NaAlZrO4 (I-4)

NaAlZrO4 was modelled from NaBTiO4 (I-4; itself a constructed crystal) by replacing Ti by V, then replacing B by Al, then replacing V by Zr.

How was it computed?
r2SCAN: meta-GGA DFT (our DFT code), gave the structure
HSE06: hybrid DFT (VASP), relaxed for itself
PBEsol: plane-wave DFT (our DFT code), relaxed for itself

Computing times, on virtual CPUs of a shared AMD EPYC server
Method | k-points | One run
r2SCAN (our DFT code) | 9×9×9 | 85 s on 1 CPU
PBEsol (our DFT code) | 9×9×9 | 56 s on 1 CPU
r2SCAN+rVV10 (VASP) | 9×9×9 | not given
TM (VASP) | 9×9×9 | not given
HSEsol (our DFT code) | 3×3×3 | 32 s on 1 CPU
HSE06 (VASP) | 3×3×3 | not given
One run is the wall time to compute the 7-atom cell from scratch, at fixed geometry with those k-points, plus any analysis of its bands, orbitals and charges, which differs between methods. Semilocal runs correct the energies, forces and stresses of HSEsol (our DFT code) and HSE06 (VASP) for a coarse k-mesh, and a single run's time leaves them out.

The HSE06 k-mesh is coarse, which can put its gap about 0.05 eV off.

What does the calculation predict?
Property | Method and value
Band gap (eV) | r2SCAN gives 4.80, HSE06 gives 5.78, PBEsol gives 4.17
Formation energy (eV/atom) | r2SCAN gives −3.028, HSE06 gives −2.962, PBEsol gives −2.816
Volume per atom (Å³) | r2SCAN gives 16.25, HSE06 gives 16.52, PBEsol gives 16.35
Bulk modulus (GPa) | PBEsol gives 39
Harmonic-mean electron mass (m_e) | r2SCAN gives 0.609, HSE06 gives 0.600, PBEsol gives 0.613
Harmonic-mean hole mass (m_e) | r2SCAN gives 3.43, HSE06 gives 3.34, PBEsol gives 3.39

In r2SCAN the gap is indirect; the valence edge is mainly O p; the conduction edge is mainly Na s and O s.

What is known of its stability?
At 0 K, r2SCAN finds no imaginary vibration at the zone centre.

Where are the atoms?
The crystal is tetragonal (I-4). Its primitive cell in JSON:
{"lattice_angstrom": [[-2.635, 2.635, 4.097], [2.635, -2.635, 4.097], [2.635, 2.635, -4.097]], "species": ["Al", "O", "O", "O", "O", "Na", "Zr"], "fractional": [[0.25, 0.75, 0.5], [0.2173, 0.6486, 0.1205], [0.3514, 0.4719, 0.5687], [0.5281, 0.0968, 0.8795], [0.9032, 0.7827, 0.4313], [0.0, 0.0, 0.0], [0.5, 0.5, 0.0]]}